Relaxed point defects in CaSmPt2 (Amm2)

Each is one defect in a periodic cell, named by the atoms that it adds and removes. Nearby atoms may have rearranged, and its site needn't be the most stable one. Unless it was free, the lattice is the bulk crystal's, which may come from another functional.

One Pt vacancy (Ca12Pt23Sm12), relaxed in r2SCAN:
47
Lattice="0 0 10.7254 -8.7613 -5.8595 -5.3627 -17.5225 -23.4381 0" pbc="T T T"
Pt -21.89 -23.438 -2.968
Pt -17.522 -19.525 -2.955
Pt -8.765 -7.809 -2.946
Sm -6.571 -5.86 -2.571
Sm -19.716 -21.473 -2.35
Sm -10.948 -9.754 -2.35
Sm -15.332 -17.579 -2.319
Ca -17.542 -23.438 -0.022
Ca -17.535 -19.529 0.005
Ca -13.129 -15.628 0.005
Ca -13.122 -11.719 -0.022
Ca -8.775 -7.839 0.017
Ca -4.367 -3.88 0.017
Pt -19.713 -21.493 0.632
Pt -15.332 -17.579 0.648
Pt -10.951 -13.664 0.632
Pt -10.951 -9.774 0.632
Pt -2.191 -1.945 0.632
Pt -21.904 -25.385 2.408
Pt -17.526 -21.488 2.417
Pt -13.138 -13.669 2.417
Pt -8.761 -9.772 2.408
Pt -8.72 -5.86 2.381
Pt -4.422 -5.86 2.381
Sm -24.093 -27.371 3.03
Sm -19.702 -23.438 3.019
Sm -15.332 -19.542 3.015
Sm -15.332 -15.615 3.015
Sm -10.962 -11.719 3.019
Sm -6.571 -7.786 3.03
Ca -21.891 -25.389 5.368
Ca -17.536 -21.458 5.38
Ca -17.514 -17.579 5.367
Ca -13.15 -17.579 5.367
Ca -13.128 -13.699 5.38
Ca -8.774 -9.769 5.368
Pt -24.093 -27.334 5.967
Pt -19.671 -23.438 6.014
Pt -15.332 -19.569 6.006
Pt -15.332 -15.588 6.006
Pt -10.994 -11.719 6.014
Pt -6.571 -7.823 5.967
Pt -13.142 -15.632 7.771
Pt -8.775 -11.719 7.758
Pt -4.377 -3.91 7.78
Sm -10.948 -13.684 8.375
Sm -2.194 -1.965 8.375
